Relaxed structures from a DFT study of Co(Me-amd)2 adsorbed on Al/Co-terminated CoAl(110)

They can include metastable forms and reference structures, such as a clean host or a free molecule. Learned potentials proposed many of the starting structures, and made any amorphous part.

A slab (Al56C8Co57H18N4), relaxed in rev-vdW-DF2 with the first 56 atoms held:
143
Lattice="13.9062 0 0 -4.6354 11.472 0 0 0 25" pbc="T T F"
Al 0 0 6
Al 6.953 0 6
Co 4.635 0.819 6
Co 11.589 0.819 6
Al 2.318 1.639 6
Al 9.271 1.639 6
Co 0 2.458 6
Co 6.953 2.458 6
Al 4.635 3.278 6
Al 11.589 3.278 6
Co 2.318 4.097 6
Co 9.271 4.097 6
Al 0 4.917 6
Al 6.953 4.917 6
Co -2.318 5.736 6
Co 4.635 5.736 6
Al 2.318 6.555 6
Al 9.271 6.555 6
Co 0 7.375 6
Co 6.953 7.375 6
Al -2.318 8.194 6
Al 4.635 8.194 6
Co 2.318 9.014 6
Co 9.271 9.014 6
Al 0 9.833 6
Al 6.953 9.833 6
Co -2.318 10.653 6
Co 4.635 10.653 6
Al 3.477 0 8.007
Al 10.43 0 8.007
Co 1.159 0.819 8.007
Co 8.112 0.819 8.007
Al 5.794 1.639 8.007
Al 12.747 1.639 8.007
Co 3.477 2.458 8.007
Co 10.43 2.458 8.007
Al 1.159 3.278 8.007
Al 8.112 3.278 8.007
Co -1.159 4.097 8.007
Co 5.794 4.097 8.007
Al 3.477 4.917 8.007
Al 10.43 4.917 8.007
Co 1.159 5.736 8.007
Co 8.112 5.736 8.007
Al -1.159 6.555 8.007
Al 5.794 6.555 8.007
Co 3.477 7.375 8.007
Co 10.43 7.375 8.007
Al 1.159 8.194 8.007
Al 8.112 8.194 8.007
Co -1.159 9.014 8.007
Co 5.794 9.014 8.007
Al -3.477 9.833 8.007
Al 3.477 9.833 8.007
Co 1.159 10.653 8.007
Co 8.112 10.653 8.007
Al 6.957 0.001 10.008
Co 4.615 0.842 10.008
Co 11.582 0.812 9.981
Al 9.27 1.636 10.012
Co 0.008 2.462 10.016
Co 6.96 2.459 9.978
Al 4.635 3.27 10.03
Al 11.579 3.269 9.991
Co 2.297 4.102 10.03
Co 9.275 4.097 9.985
Al -0.007 4.912 10.037
Al 6.977 4.922 9.98
Co 11.582 5.733 9.976
Co 4.637 5.759 9.991
Al 9.271 6.556 10.011
Co 0.009 7.361 9.994
Co 6.955 7.386 9.972
Al -2.324 8.199 10.008
Co 2.338 8.992 10.024
Co 9.267 9.008 9.991
Al -0.01 9.845 10.009
Al 6.951 9.833 10.009
Co 4.636 10.647 9.995
Co -2.323 10.662 9.996
Al 9.263 11.463 10.006
Al 2.319 1.651 10.071
Al 2.32 6.556 10.051
Al 4.631 8.199 10.057
Co 1.121 0.76 11.937
Co 8.118 0.817 11.939
Co 10.432 2.461 11.927
Co -1.23 4.072 11.91
Co 5.891 4.124 11.883
Co 8.118 5.725 11.932
Co 10.422 7.371 11.935
Co -1.178 9.018 11.934
Co 8.1 10.63 11.938
Co 1.163 10.68 11.928
Al 3.585 4.912 11.955
Al -1.2 6.556 12.041
Al 5.856 6.586 12.013
Al 1.102 8.278 12.025
Co 5.822 9.036 11.955
Al 10.429 0.014 12.144
Al 5.829 1.638 12.051
Al 12.707 1.599 12.074
Co 3.506 2.485 12.147
Al 8.148 3.266 12.134
Al 10.406 4.919 12.132
Co 1.141 5.77 12.058
Al 8.124 8.182 12.142
Al -3.492 9.811 12.141
Al 3.493 9.852 12.117
Al -1.161 11.468 12.121
Al 1.096 3.228 12.2
Co 3.376 7.328 12.209
N 3.593 6.2 13.912
Co 2.391 4.579 13.975
N 1.337 6.168 13.963
C 2.482 7.066 14.041
N 3.458 2.851 14.12
H 5.485 3.379 14.22
N 1.178 3.053 14.254
H -0.863 3.488 14.393
H 5.519 5.669 14.568
H -0.541 5.664 14.738
H -0.216 7.408 14.719
C 4.74 2.864 14.847
C 2.34 2.778 14.923
C 4.704 6.346 14.863
C 0.24 6.416 14.9
H 5.102 7.373 14.867
H 5.097 1.833 15.012
C -0.062 3.072 15.029
H 1.624 8.823 14.957
H 3.391 8.77 14.988
C 2.487 8.155 15.085
H -0.356 2.042 15.291
H 4.667 3.393 15.811
H 0.021 3.674 15.948
H 4.362 6.073 15.877
H 0.583 6.367 15.949
H 2.455 7.73 16.106
H 1.774 1.272 16.303
C 2.328 2.228 16.319
H 3.334 2.028 16.695
H 1.814 2.894 17.024

A slab (Al56C8Co57H18N4), relaxed in rev-vdW-DF2 with the first 56 atoms held:
143
Lattice="13.9062 0 0 -4.6354 11.472 0 0 0 25" pbc="T T F"
Al 0 0 6
Al 6.953 0 6
Co 4.635 0.819 6
Co 11.589 0.819 6
Al 2.318 1.639 6
Al 9.271 1.639 6
Co 0 2.458 6
Co 6.953 2.458 6
Al 4.635 3.278 6
Al 11.589 3.278 6
Co 2.318 4.097 6
Co 9.271 4.097 6
Al 0 4.917 6
Al 6.953 4.917 6
Co -2.318 5.736 6
Co 4.635 5.736 6
Al 2.318 6.555 6
Al 9.271 6.555 6
Co 0 7.375 6
Co 6.953 7.375 6
Al -2.318 8.194 6
Al 4.635 8.194 6
Co 2.318 9.014 6
Co 9.271 9.014 6
Al 0 9.833 6
Al 6.953 9.833 6
Co -2.318 10.653 6
Co 4.635 10.653 6
Al 3.477 0 8.007
Al 10.43 0 8.007
Co 1.159 0.819 8.007
Co 8.112 0.819 8.007
Al 5.794 1.639 8.007
Al 12.747 1.639 8.007
Co 3.477 2.458 8.007
Co 10.43 2.458 8.007
Al 1.159 3.278 8.007
Al 8.112 3.278 8.007
Co -1.159 4.097 8.007
Co 5.794 4.097 8.007
Al 3.477 4.917 8.007
Al 10.43 4.917 8.007
Co 1.159 5.736 8.007
Co 8.112 5.736 8.007
Al -1.159 6.555 8.007
Al 5.794 6.555 8.007
Co 3.477 7.375 8.007
Co 10.43 7.375 8.007
Al 1.159 8.194 8.007
Al 8.112 8.194 8.007
Co -1.159 9.014 8.007
Co 5.794 9.014 8.007
Al -3.477 9.833 8.007
Al 3.477 9.833 8.007
Co 1.159 10.653 8.007
Co 8.112 10.653 8.007
Al 13.897 0.005 10.045
Co 4.661 0.828 9.973
Co 11.592 0.815 9.996
Al 9.272 1.638 10.016
Al 2.313 1.661 10.046
Co 0.01 2.436 10
Co 6.956 2.464 9.979
Al 11.584 3.273 10.011
Co 2.333 4.079 10.012
Co 9.27 4.094 9.99
Al -0.01 4.916 10.002
Al 6.956 4.92 10.012
Co 4.642 5.734 9.993
Co 11.582 5.738 9.993
Al 2.328 6.556 10.002
Al 9.268 6.552 10.012
Co -0.015 7.393 10.012
Co 6.954 7.378 9.99
Al 4.64 8.199 10.011
Co 2.308 9.036 10
Co 9.268 9.008 9.979
Al 0.005 9.811 10.046
Al 6.952 9.834 10.016
Co -2.343 10.644 9.973
Co 4.632 10.658 9.996
Al 2.327 11.467 10.045
Al 4.625 3.283 10.054
Al -2.308 8.189 10.054
Al 3.476 0 11.787
Co 10.432 2.452 11.942
Co -1.176 4.077 11.931
Co 5.817 4.121 11.947
Co 1.159 5.736 11.908
Co 8.112 5.736 11.94
Co 3.494 7.396 11.931
Co 10.408 7.351 11.947
Co 5.792 9.021 11.942
Co 8.131 0.838 11.958
Al 5.837 1.662 12.01
Al 1.112 3.341 12.042
Al 1.206 8.131 12.041
Al -3.519 9.81 12.01
Co 8.093 10.635 11.958
Al 10.43 0 12.137
Co 1.205 0.834 12.132
Al 12.746 1.632 12.109
Al 8.13 3.291 12.137
Al 10.421 4.9 12.139
Al 3.482 4.962 12.095
Al -1.165 6.511 12.095
Al 5.803 6.572 12.139
Al 8.094 8.181 12.137
Al 3.478 9.84 12.109
Co 1.113 10.639 12.133
Co 3.417 2.495 12.238
Co -1.098 8.978 12.239
Co 3.479 0 14.016
N 1.74 0.928 14.033
N 0.583 10.543 14.033
N 3.788 1.904 14.094
C 2.421 2.205 14.105
C -0.1 9.266 14.105
N -1.466 9.568 14.095
H 5.732 2.334 14.775
H 0.814 3.492 14.8
H 1.508 7.977 14.797
H -3.41 9.138 14.776
H 6.663 0.326 14.877
H 4.623 3.711 14.874
H 2.421 4.227 14.878
H -0.1 7.244 14.879
H -2.302 7.762 14.876
H -4.341 11.144 14.878
H -0.091 1.392 15.036
C 4.695 2.619 14.998
C 1.874 3.285 15.009
C 0.448 8.186 15.008
C -2.373 8.854 14.999
H 2.414 10.079 15.036
C 0.733 0.659 15.069
C 1.589 10.812 15.069
H 4.468 2.345 16.044
H -2.146 9.127 16.045
H 1.183 0.67 16.08
H 1.96 2.966 16.064
H 0.365 8.505 16.064
H 1.14 10.801 16.08

A slab (Al56C8Co57H18N4), relaxed in rev-vdW-DF2 with the first 56 atoms held:
143
Lattice="13.9062 0 0 -4.6354 11.472 0 0 0 25" pbc="T T F"
Al 0 0 6
Al 6.953 0 6
Co 4.635 0.819 6
Co 11.589 0.819 6
Al 2.318 1.639 6
Al 9.271 1.639 6
Co 0 2.458 6
Co 6.953 2.458 6
Al 4.635 3.278 6
Al 11.589 3.278 6
Co 2.318 4.097 6
Co 9.271 4.097 6
Al 0 4.917 6
Al 6.953 4.917 6
Co -2.318 5.736 6
Co 4.635 5.736 6
Al 2.318 6.555 6
Al 9.271 6.555 6
Co 0 7.375 6
Co 6.953 7.375 6
Al -2.318 8.194 6
Al 4.635 8.194 6
Co 2.318 9.014 6
Co 9.271 9.014 6
Al 0 9.833 6
Al 6.953 9.833 6
Co -2.318 10.653 6
Co 4.635 10.653 6
Al 3.477 0 8.007
Al 10.43 0 8.007
Co 1.159 0.819 8.007
Co 8.112 0.819 8.007
Al 5.794 1.639 8.007
Al 12.747 1.639 8.007
Co 3.477 2.458 8.007
Co 10.43 2.458 8.007
Al 1.159 3.278 8.007
Al 8.112 3.278 8.007
Co -1.159 4.097 8.007
Co 5.794 4.097 8.007
Al 3.477 4.917 8.007
Al 10.43 4.917 8.007
Co 1.159 5.736 8.007
Co 8.112 5.736 8.007
Al -1.159 6.555 8.007
Al 5.794 6.555 8.007
Co 3.477 7.375 8.007
Co 10.43 7.375 8.007
Al 1.159 8.194 8.007
Al 8.112 8.194 8.007
Co -1.159 9.014 8.007
Co 5.794 9.014 8.007
Al -3.477 9.833 8.007
Al 3.477 9.833 8.007
Co 1.159 10.653 8.007
Co 8.112 10.653 8.007
Al -0.003 0.009 10.046
Co 4.65 0.831 9.965
Co 11.593 0.815 9.992
Al 9.278 1.64 10.01
Co 0.011 2.44 10.009
Co 6.965 2.467 9.965
Al 4.628 3.287 10.047
Al 11.588 3.276 10.015
Co 2.33 4.08 10.01
Co 9.273 4.094 9.988
Al -0.003 4.917 10.016
Al 6.958 4.923 10.01
Co 4.638 5.735 9.995
Co 11.585 5.737 9.995
Al 9.266 6.549 10.01
Al 2.321 6.555 10.017
Co -0.012 7.392 10.01
Co 6.951 7.378 9.988
Al -2.31 8.186 10.047
Al 4.636 8.196 10.015
Co 2.306 9.031 10.009
Co 9.259 9.005 9.965
Al 6.946 9.832 10.01
Co -2.333 10.641 9.965
Co 4.631 10.657 9.992
Al 2.321 11.463 10.046
Al 2.306 1.655 10.053
Al 0.011 9.817 10.053
Al 3.476 0 11.818
Co 8.142 0.846 11.94
Co 10.432 2.453 11.943
Co -1.171 4.091 11.941
Co 5.83 4.123 11.94
Co 1.159 5.736 11.935
Co 8.112 5.736 11.94
Co 10.394 7.35 11.94
Co 3.489 7.382 11.941
Co 5.792 9.02 11.943
Co 8.082 10.627 11.94
Al 5.841 1.675 11.959
Al -3.523 9.798 11.959
Al 10.43 0 12.136
Co 1.191 0.824 12.133
Al 12.74 1.637 12.102
Co 3.461 2.431 12.133
Al 1.129 3.316 12.094
Al 8.135 3.294 12.131
Al 3.478 4.931 12.104
Al 10.424 4.904 12.138
Al -1.16 6.542 12.104
Al 5.8 6.569 12.138
Al 1.188 8.157 12.095
Al 8.088 8.178 12.131
Co -1.142 9.042 12.134
Al 3.484 9.835 12.101
Co 1.125 10.647 12.132
N 1.572 0.677 14.108
N 3.472 2.018 14.107
N -1.152 9.452 14.11
N 0.741 10.802 14.106
Co 3.474 0.002 14.174
H 6.839 0.822 14.371
H 5.399 2.813 14.407
H -3.071 8.631 14.379
H 9.439 10.608 14.405
C 2.385 1.542 14.814
C -0.07 9.94 14.819
C 0.535 0.027 14.932
C 4.435 2.773 14.931
C -2.121 8.694 14.925
C 1.79 11.44 14.924
H 13.576 0.702 15.049
H 4.096 3.816 15.047
H -1.769 7.658 15.064
H 2.621 10.733 15.087
H 6.042 0.313 15.899
H 4.577 2.318 15.926
H -2.296 9.163 15.908
H -3.721 11.21 15.926
H 1.385 9.046 16.092
C 2.001 2.088 16.167
C 0.347 9.411 16.166
H 0.908 2.093 16.273
H 2.352 3.122 16.267
H -0.282 8.574 16.483
H 2.419 1.505 17
H 0.322 10.179 16.951

A slab (Al56C8Co57H18N4), relaxed in rev-vdW-DF2 with the first 56 atoms held:
143
Lattice="13.9062 0 0 -4.6354 11.472 0 0 0 25" pbc="T T F"
Al 0 0 6
Al 6.953 0 6
Co 4.635 0.819 6
Co 11.589 0.819 6
Al 2.318 1.639 6
Al 9.271 1.639 6
Co 0 2.458 6
Co 6.953 2.458 6
Al 4.635 3.278 6
Al 11.589 3.278 6
Co 2.318 4.097 6
Co 9.271 4.097 6
Al 0 4.917 6
Al 6.953 4.917 6
Co -2.318 5.736 6
Co 4.635 5.736 6
Al 2.318 6.555 6
Al 9.271 6.555 6
Co 0 7.375 6
Co 6.953 7.375 6
Al -2.318 8.194 6
Al 4.635 8.194 6
Co 2.318 9.014 6
Co 9.271 9.014 6
Al 0 9.833 6
Al 6.953 9.833 6
Co -2.318 10.653 6
Co 4.635 10.653 6
Al 3.477 0 8.007
Al 10.43 0 8.007
Co 1.159 0.819 8.007
Co 8.112 0.819 8.007
Al 5.794 1.639 8.007
Al 12.747 1.639 8.007
Co 3.477 2.458 8.007
Co 10.43 2.458 8.007
Al 1.159 3.278 8.007
Al 8.112 3.278 8.007
Co -1.159 4.097 8.007
Co 5.794 4.097 8.007
Al 3.477 4.917 8.007
Al 10.43 4.917 8.007
Co 1.159 5.736 8.007
Co 8.112 5.736 8.007
Al -1.159 6.555 8.007
Al 5.794 6.555 8.007
Co 3.477 7.375 8.007
Co 10.43 7.375 8.007
Al 1.159 8.194 8.007
Al 8.112 8.194 8.007
Co -1.159 9.014 8.007
Co 5.794 9.014 8.007
Al -3.477 9.833 8.007
Al 3.477 9.833 8.007
Co 1.159 10.653 8.007
Co 8.112 10.653 8.007
Al 0.004 0.003 10.01
Al 6.938 0.01 10.05
Co 4.644 0.801 10.016
Co 11.594 0.827 9.973
Al 2.309 1.639 10.011
Al 9.265 1.647 10.042
Co 6.968 2.439 10.006
Co -0.003 2.459 9.988
Al 4.629 3.283 10.007
Al 11.588 3.284 10.014
Co 2.309 4.101 9.991
Co 9.273 4.096 9.998
Al -0.007 4.915 10.011
Al 6.959 4.914 10.013
Co -2.319 5.743 9.991
Co 4.626 5.752 10.002
Al 2.324 6.547 10.047
Al 9.274 6.558 10.014
Co -0.009 7.375 9.973
Co 6.946 7.392 10.003
Al -2.322 8.198 10.012
Al 4.651 8.175 10.047
Co 2.305 8.996 9.977
Co 9.268 9.021 9.992
Al 6.956 9.826 10.048
Co -2.313 10.651 9.993
Co 4.653 10.659 9.965
Al 0.001 9.846 10.051
Al 3.493 9.836 11.813
Co 1.147 0.825 11.941
Co 3.447 2.461 11.931
Co -1.165 4.104 11.94
Co 5.791 4.102 11.929
Co 1.12 5.72 11.943
Co 8.127 5.745 11.938
Co 10.431 7.387 11.943
Co -1.183 9.009 11.947
Co 8.134 10.685 11.941
Al 10.458 0.042 11.989
Co 10.445 2.484 11.95
Al 1.12 8.169 11.988
Al 3.444 0.011 12.104
Co 8.075 0.8 12.108
Al 5.74 1.703 12.05
Al 12.756 1.662 12.134
Al 1.143 3.274 12.138
Al 8.107 3.291 12.12
Al 3.475 4.901 12.082
Al 10.434 4.933 12.138
Al 5.832 6.512 12.078
Al -1.18 6.55 12.137
Co 3.497 7.397 12.13
Al 8.122 8.198 12.096
Co 5.768 8.996 12.128
Al -3.483 9.842 12.134
Co 1.169 10.713 12.241
N 7.967 0.102 13.988
C 6.522 0.01 14.08
N 3.598 7.599 14.111
N 5.422 9.053 14.102
Co 3.472 9.599 14.083
N 1.613 10.106 14.099
H 1.746 6.649 14.384
H 6.747 10.661 14.4
H 9.726 0.865 14.835
H 6.036 2.001 14.796
C 4.663 8.138 14.8
H 0.41 8.521 14.788
H 4.696 0.85 14.891
C 2.693 6.769 14.927
C 6.415 9.761 14.933
H -0.376 10.103 14.876
C 8.647 0.883 15.033
C 5.783 0.95 15.003
H 8.336 1.942 15.016
C 0.586 9.582 15.006
H 3.117 5.758 15.057
H 7.31 9.132 15.075
H 2.499 7.214 15.917
H 6.006 10.047 15.916
H 8.454 0.463 16.038
H 6.052 0.733 16.053
H 0.925 9.684 16.053
C 5.062 7.659 16.173
H 6.157 7.632 16.251
H 4.687 6.645 16.351
H 4.684 8.308 16.977
